Relaxed structures: Pm-3m ScAl3(110) on Fd-3m Lu2Sn2O7(110)

3 cells of ScAl3(110) on 1 of Lu2Sn2O7(110), with [1-11] along [1-10]; the film is strained by +2.5% and +2.5% in the plane and −0.9% along its normal. The learned potential PET-MAD placed the film on the substrate, for up to three pairs of terminations. DFT then relaxed up to 6 Å on each side of the interface, with the rest of the substrate held and the rest of the film rigid, and the same atoms of each slab alone.

The interface (36 Al, 20 Lu, 70 O, 12 Sc and 20 Sn atoms), relaxed in r2SCAN+rVV10:
158
Lattice="7.2409 0 0 0 10.2401 0 0 0 43.2" pbc="T T F"
O 1.722 7.585 6.755
O 5.515 7.587 6.758
Sn 7.239 8.691 6.952
Lu 3.616 8.933 7.064
O 1.474 10.149 7.091
O 5.764 10.148 7.092
O 3.619 0.837 8.102
O 7.24 2.201 8.546
Sn 1.728 1.209 8.618
Sn 5.511 1.209 8.618
O 3.618 5.101 8.606
O 7.238 5.31 8.818
Lu 1.815 6.453 8.763
Lu 5.422 6.455 8.76
O 0 8.06 8.825
O 3.619 7.937 8.853
O 2.063 2.606 10.068
O 5.174 2.607 10.066
O 1.659 0.01 10.248
O 5.583 0.01 10.248
Sn 3.62 3.919 10.295
Lu -0.001 3.9 10.374
Sn 0 9.012 10.566
O 2.054 5.109 10.806
O 5.184 5.111 10.807
Lu 3.622 8.85 10.759
O 1.563 7.726 10.876
O 5.678 7.727 10.877
Lu 1.83 1.363 12.318
Lu 5.411 1.359 12.321
O -0.001 2.585 12.295
O 3.62 2.962 12.252
O 0 9.955 12.339
O 3.619 0.043 12.399
O 7.239 5.459 12.376
Sn 1.794 6.372 12.364
Sn 5.445 6.373 12.364
O 3.619 7.306 12.394
O 2.05 5.12 13.923
O 5.191 5.12 13.923
O 1.571 7.68 13.923
O 5.67 7.68 13.923
Lu 0 3.84 14.162
Sn 3.62 3.84 14.162
Sn 0 8.96 14.162
Lu 3.62 8.96 14.162
O 1.571 0 14.402
O 5.67 0 14.402
O 2.05 2.56 14.402
O 5.191 2.56 14.402
O 3.62 0.338 15.973
Sn 1.81 1.28 15.973
Sn 5.431 1.28 15.973
O 0 2.221 15.973
O 3.62 4.782 15.973
O 0 5.12 15.973
Lu 1.81 6.4 15.973
Lu 5.431 6.4 15.973
O 3.62 7.68 15.973
O 0 8.019 15.973
O 1.571 0 17.543
O 5.67 0 17.543
O 2.05 2.56 17.543
O 5.191 2.56 17.543
Lu 0 3.84 17.783
Sn 3.62 3.84 17.783
Sn 0 8.96 17.783
Lu 3.62 8.96 17.783
O 2.05 5.12 18.022
O 5.191 5.12 18.022
O 1.571 7.68 18.022
O 5.67 7.68 18.022
O 3.599 0.013 19.49
O 0.006 2.52 19.51
Lu 1.788 1.235 19.553
Lu 5.433 1.237 19.582
O 0.013 5.436 19.592
Sn 1.823 6.415 19.578
Sn 5.431 6.416 19.561
O 3.624 7.372 19.586
O 7.228 9.902 19.631
O 3.599 2.853 19.672
O 5.112 5.071 21.048
O 2.174 5.091 21.11
O 1.459 7.696 21.114
O 5.792 7.689 21.107
Lu 0.013 3.886 21.237
Lu 3.546 8.992 21.307
Sn 3.655 3.727 21.539
O 5.456 10.23 21.549
O 1.66 0.067 21.583
Sn 7.231 9.09 21.568
O 5.387 2.564 21.715
O 1.917 2.617 21.844
Lu 5.54 6.341 22.832
O 3.571 7.511 22.826
O 7.239 5.05 22.936
Lu 1.739 6.27 22.922
Sn 5.34 1.119 23.305
O 0.067 7.69 23.317
O 3.527 10.178 23.335
Sn 1.778 1.179 23.411
O 3.823 4.719 23.448
O 7.137 10.206 23.565
Lu 3.485 8.432 24.696
O 5.14 6.922 24.912
Sc 6.787 8.603 24.986
O 2.434 6.481 25.103
Sc 4.051 5.266 25.332
O 5.103 9.55 25.482
Al 5.622 2.461 25.726
O 1.419 8.69 25.92
Sn 7.188 4.538 26.207
Sc 1.91 2.209 26.439
Al 1.64 6.986 26.629
Al 4.363 0.366 26.718
Al 1.787 9.714 27.5
Al 6.784 1.221 27.88
Al 4.263 3.037 27.951
Al 6.562 6.497 28.005
Al 2.04 4.631 28.051
Al 4.284 8.071 28.116
Al 6.747 8.98 29.22
Al 1.901 2.091 29.32
Al 4.327 5.541 29.331
Sc 6.724 3.826 29.353
Sc 1.88 7.206 29.425
Sc 4.304 0.415 29.467
Al 6.73 1.256 30.782
Al 4.318 2.985 30.813
Al 1.903 4.638 30.812
Al 6.703 6.381 30.797
Al 4.29 8.082 30.829
Al 1.854 9.8 30.756
Al 4.31 0.401 32.241
Al 6.723 3.814 32.241
Al 1.896 7.227 32.241
Sc 1.896 2.109 32.261
Sc 4.309 5.522 32.261
Sc 6.723 8.936 32.261
Al 6.727 1.254 33.68
Al 4.304 2.966 33.684
Al 1.9 4.667 33.68
Al 6.718 6.38 33.684
Al 4.313 8.08 33.68
Al 1.891 9.793 33.684
Sc 4.31 0.402 35.084
Sc 6.723 3.816 35.084
Sc 1.896 7.229 35.084
Al 1.896 2.108 35.322
Al 4.309 5.522 35.322
Al 6.723 8.935 35.322
Al 6.792 1.211 36.445
Al 1.965 4.625 36.445
Al 4.379 8.038 36.445
Al 4.251 3.008 36.451
Al 6.665 6.421 36.451
Al 1.838 9.835 36.451

The slab of Fd-3m Lu2Sn2O7(110) alone (20 Lu, 70 O and 20 Sn atoms), relaxed in r2SCAN+rVV10:
110
Lattice="7.2409 0 0 0 10.2401 0 0 0 32" pbc="T T F"
O 1.722 7.585 6.784
O 5.515 7.587 6.787
Sn 7.239 8.691 6.98
Lu 3.616 8.933 7.093
O 1.474 10.149 7.12
O 5.764 10.148 7.121
O 3.619 0.837 8.131
Sn 1.728 1.209 8.647
Sn 5.511 1.209 8.647
O 7.24 2.201 8.574
O 3.618 5.101 8.635
O 7.238 5.31 8.846
Lu 1.815 6.453 8.792
Lu 5.422 6.455 8.789
O 3.619 7.937 8.882
O 0 8.06 8.853
O 2.063 2.606 10.096
O 5.174 2.607 10.095
O 1.659 0.01 10.277
O 5.583 0.01 10.276
Sn 3.62 3.919 10.323
Lu -0.001 3.9 10.402
Sn 0 9.012 10.595
O 2.054 5.109 10.835
O 5.184 5.111 10.836
Lu 3.622 8.85 10.788
O 1.563 7.726 10.904
O 5.678 7.727 10.905
Lu 1.83 1.363 12.346
Lu 5.411 1.359 12.349
O -0.001 2.585 12.324
O 3.62 2.962 12.281
O 3.619 0.043 12.427
O 7.239 5.459 12.404
Sn 1.794 6.372 12.392
Sn 5.445 6.373 12.392
O 3.619 7.306 12.422
O 0 9.955 12.368
O 2.05 5.12 13.951
O 5.191 5.12 13.951
O 1.571 7.68 13.951
O 5.67 7.68 13.951
Lu 0 3.84 14.191
Sn 3.62 3.84 14.191
Sn 0 8.96 14.191
Lu 3.62 8.96 14.191
O 1.571 0 14.43
O 5.67 0 14.43
O 2.05 2.56 14.43
O 5.191 2.56 14.43
O 3.62 0.338 16.001
Sn 1.81 1.28 16.001
Sn 5.431 1.28 16.001
O 0 2.221 16.001
O 3.62 4.782 16.001
O 0 5.12 16.001
Lu 1.81 6.4 16.001
Lu 5.431 6.4 16.001
O 3.62 7.68 16.001
O 0 8.019 16.001
O 1.571 0 17.572
O 5.67 0 17.572
O 2.05 2.56 17.572
O 5.191 2.56 17.572
Lu 0 3.84 17.811
Sn 3.62 3.84 17.811
Sn 0 8.96 17.811
Lu 3.62 8.96 17.811
O 2.05 5.12 18.051
O 5.191 5.12 18.051
O 1.571 7.68 18.051
O 5.67 7.68 18.051
O 3.62 0.048 19.543
Lu 1.833 1.359 19.615
Lu 5.408 1.359 19.615
O 0 5.45 19.579
Sn 1.794 6.372 19.601
Sn 5.447 6.372 19.601
O 3.621 7.323 19.568
O 0 9.977 19.618
O 0 2.581 19.655
O 3.62 2.929 19.712
O 2.045 5.106 21.149
O 5.196 5.106 21.149
O 1.57 7.731 21.086
O 5.671 7.731 21.086
Lu 3.621 8.856 21.175
Sn 0 9.018 21.373
Lu 0 3.903 21.573
O 1.675 0.016 21.672
O 5.566 0.016 21.672
Sn 3.621 3.928 21.652
O 2.056 2.63 21.896
O 5.185 2.63 21.896
O 0 5.35 23.077
Lu 1.819 6.478 23.148
Lu 5.422 6.478 23.148
O 3.621 7.949 23.064
O 0 8.065 23.109
Sn 1.733 1.203 23.304
Sn 5.507 1.203 23.304
O 3.62 5.157 23.313
O 0 2.185 23.376
O 3.621 0.804 23.828
Lu 3.62 8.943 24.835
O 1.483 10.125 24.811
O 5.758 10.125 24.811
Sn 0 8.68 24.978
O 1.751 7.586 25.125
O 5.49 7.586 25.125

The strained slab of Pm-3m ScAl3(110) alone (36 Al and 12 Sc atoms), relaxed in r2SCAN+rVV10:
48
Lattice="7.2409 0 0 0 10.2401 0 0 0 23.04" pbc="T T F"
Al 4.264 0.283 6.549
Sc 1.851 1.989 6.543
Al 6.678 3.696 6.549
Sc 4.265 5.403 6.543
Al 1.851 7.109 6.549
Sc 6.678 8.816 6.543
Al 6.676 1.149 7.898
Al 4.267 2.829 7.899
Al 1.849 4.563 7.898
Al 6.681 6.243 7.899
Al 4.263 7.976 7.898
Al 1.853 9.656 7.899
Sc 4.266 0.282 9.448
Al 1.853 1.988 9.401
Sc 6.68 3.695 9.448
Al 4.266 5.401 9.401
Sc 1.853 7.108 9.448
Al 6.68 8.815 9.401
Al 6.7 1.116 10.802
Al 4.248 2.859 10.804
Al 1.873 4.529 10.802
Al 6.662 6.273 10.804
Al 4.286 7.943 10.802
Al 1.835 9.686 10.804
Al 4.269 0.279 12.274
Sc 1.854 1.988 12.294
Al 6.682 3.693 12.274
Sc 4.268 5.401 12.294
Al 1.855 7.106 12.274
Sc 6.681 8.814 12.294
Al 6.686 1.132 13.713
Al 4.263 2.845 13.717
Al 1.858 4.546 13.713
Al 6.677 6.258 13.717
Al 4.272 7.959 13.713
Al 1.849 9.672 13.717
Sc 4.268 0.281 15.117
Sc 6.682 3.694 15.117
Sc 1.855 7.108 15.117
Al 1.854 1.987 15.355
Al 4.268 5.4 15.355
Al 6.682 8.814 15.355
Al 6.751 1.09 16.478
Al 4.21 2.887 16.484
Al 1.924 4.503 16.478
Al 6.623 6.3 16.484
Al 4.337 7.917 16.478
Al 1.796 9.713 16.484

The interface (36 Al, 20 Lu, 70 O, 12 Sc and 20 Sn atoms), relaxed in r2SCAN+rVV10:
158
Lattice="7.2409 0 0 0 10.2401 0 0 0 43.2" pbc="T T F"
O 1.722 7.585 6.672
O 5.515 7.587 6.674
Sn 7.239 8.691 6.868
Lu 3.616 8.933 6.98
O 1.474 10.149 7.007
O 5.764 10.148 7.008
O 3.619 0.837 8.018
Sn 1.728 1.209 8.534
Sn 5.511 1.209 8.535
O 7.24 2.201 8.462
O 3.618 5.101 8.523
O 7.238 5.31 8.734
Lu 1.815 6.453 8.679
Lu 5.422 6.455 8.676
O 0 8.06 8.741
O 3.619 7.937 8.769
O 2.063 2.606 9.984
O 5.174 2.607 9.982
O 1.659 0.01 10.165
O 5.583 0.01 10.164
Sn 3.62 3.919 10.211
Lu -0.001 3.9 10.29
Sn 0 9.012 10.482
O 2.054 5.109 10.723
O 5.184 5.111 10.723
Lu 3.622 8.85 10.675
O 1.563 7.726 10.792
O 5.678 7.727 10.793
Lu 1.83 1.363 12.234
Lu 5.411 1.359 12.237
O -0.001 2.585 12.211
O 3.62 2.962 12.168
O 3.619 0.043 12.315
O 7.239 5.459 12.292
Sn 1.794 6.372 12.28
Sn 5.445 6.373 12.28
O 3.619 7.306 12.31
O 0 9.955 12.255
O 2.05 5.12 13.839
O 5.191 5.12 13.839
O 1.571 7.68 13.839
O 5.67 7.68 13.839
Lu 0 3.84 14.078
Sn 3.62 3.84 14.078
Sn 0 8.96 14.078
Lu 3.62 8.96 14.078
O 1.571 0 14.318
O 5.67 0 14.318
O 2.05 2.56 14.318
O 5.191 2.56 14.318
O 3.62 0.338 15.889
Sn 1.81 1.28 15.889
Sn 5.431 1.28 15.889
O 0 2.221 15.889
O 3.62 4.782 15.889
O 0 5.12 15.889
Lu 1.81 6.4 15.889
Lu 5.431 6.4 15.889
O 3.62 7.68 15.889
O 0 8.019 15.889
O 1.571 0 17.459
O 5.67 0 17.459
O 2.05 2.56 17.459
O 5.191 2.56 17.459
Lu 0 3.84 17.699
Sn 3.62 3.84 17.699
Sn 0 8.96 17.699
Lu 3.62 8.96 17.699
O 2.05 5.12 17.938
O 5.191 5.12 17.938
O 1.571 7.68 17.938
O 5.67 7.68 17.938
O 3.575 0.003 19.43
O 7.215 2.528 19.423
Lu 5.41 1.239 19.482
Lu 1.78 1.254 19.506
O 7.24 5.452 19.505
Sn 1.818 6.428 19.483
Sn 5.423 6.418 19.501
O 3.628 7.376 19.522
O 7.214 9.904 19.54
O 3.654 2.862 19.57
O 2.157 5.106 20.975
O 1.482 7.71 21.048
Lu 0.004 3.914 21.143
O 5.108 5.116 21.051
O 5.798 7.653 21.087
Lu 3.564 8.977 21.286
Sn 3.621 3.747 21.418
Sn 7.185 9.095 21.436
O 1.621 0.039 21.522
O 5.413 0.022 21.459
O 1.883 2.596 21.569
O 5.374 2.614 21.675
Lu 1.771 6.307 22.802
O 0.044 5.074 22.863
Lu 5.546 6.282 22.91
O 3.71 7.54 22.911
Sn 5.214 1.216 23.247
Sn 1.738 1.273 23.259
O 3.531 4.719 23.269
O 0.075 7.757 23.276
O 3.478 10.135 23.297
O 6.999 0.119 23.464
Al 7.182 8.954 24.53
Lu 3.37 8.571 24.752
O 2.455 6.525 24.916
Al 3.481 5.022 25.029
O 5.225 5.699 25.231
O 5.671 8.585 25.398
O 1.389 9.298 25.447
Al 3.983 1.825 25.824
Al 0.986 2.619 26.075
Al 5.77 4.122 26.053
Al 5.258 9.879 26.634
Sn 1.773 6.676 26.988
Sc 5.736 6.885 27.174
Sc 1.153 10.21 27.342
Al 5.961 1.941 27.735
Sc 3.247 3.683 27.717
Al 0.452 4.59 27.7
Al 3.492 8.616 28.008
Al 3.41 0.989 29.05
Al 1.015 2.529 29.18
Al 5.608 4.502 29.199
Al 5.847 9.544 29.188
Al 3.441 6.186 29.287
Al 0.834 7.941 29.317
Sc 0.908 5.268 30.543
Al 0.915 0.157 30.57
Sc 5.739 1.897 30.608
Al 3.321 3.578 30.611
Al 5.769 7.021 30.557
Sc 3.333 8.742 30.715
Al 3.335 1.032 32.069
Al 0.91 2.747 32.072
Al 5.748 4.445 32.069
Al 3.323 6.16 32.072
Al 0.921 7.858 32.069
Al 5.737 9.573 32.072
Sc 0.913 0.184 33.438
Sc 3.326 3.597 33.438
Sc 5.74 7.011 33.438
Al 5.741 1.891 33.497
Al 0.914 5.304 33.497
Al 3.328 8.718 33.497
Al 3.311 1.05 34.992
Al 0.93 2.734 34.99
Al 5.724 4.463 34.992
Al 3.343 6.148 34.99
Al 0.897 7.876 34.992
Al 5.757 9.561 34.99
Al 0.912 0.186 36.336
Sc 5.738 1.892 36.349
Al 3.325 3.599 36.336
Sc 0.91 5.305 36.349
Al 5.739 7.013 36.336
Sc 3.324 8.719 36.349

The strained slab of Pm-3m ScAl3(110) alone (36 Al and 12 Sc atoms), relaxed in r2SCAN+rVV10:
48
Lattice="7.2409 0 0 0 10.2401 0 0 0 23.04" pbc="T T F"
Al 2.983 1.083 6.537
Al 0.476 2.848 6.537
Al 5.397 4.496 6.537
Al 2.89 6.261 6.537
Al 0.57 7.909 6.537
Al 5.303 9.675 6.537
Al 5.35 1.965 7.679
Al 0.523 5.378 7.679
Al 2.937 8.792 7.679
Sc 0.523 0.258 7.904
Sc 2.936 3.671 7.904
Sc 5.35 7.085 7.904
Al 2.948 1.105 9.313
Al 0.511 2.824 9.313
Al 5.362 4.519 9.313
Al 2.925 6.238 9.313
Al 0.534 7.932 9.313
Al 5.338 9.651 9.313
Al 0.522 0.258 10.731
Sc 5.35 1.965 10.728
Al 2.936 3.671 10.731
Sc 0.523 5.378 10.728
Al 5.35 7.085 10.731
Sc 2.937 8.791 10.728
Al 2.942 1.107 12.204
Al 0.517 2.822 12.207
Al 5.356 4.52 12.204
Al 2.931 6.235 12.207
Al 0.529 7.933 12.204
Al 5.345 9.648 12.207
Sc 0.521 0.259 13.573
Al 5.349 1.966 13.632
Sc 2.934 3.672 13.573
Al 0.522 5.379 13.632
Sc 5.348 7.086 13.573
Al 2.936 8.793 13.632
Al 2.918 1.125 15.127
Al 0.537 2.809 15.125
Al 5.332 4.538 15.127
Al 2.951 6.223 15.125
Al 0.504 7.951 15.127
Al 5.365 9.636 15.125
Al 0.519 0.261 16.471
Sc 5.345 1.967 16.484
Al 2.933 3.674 16.471
Sc 0.518 5.38 16.484
Al 5.347 7.087 16.471
Sc 2.932 8.794 16.484
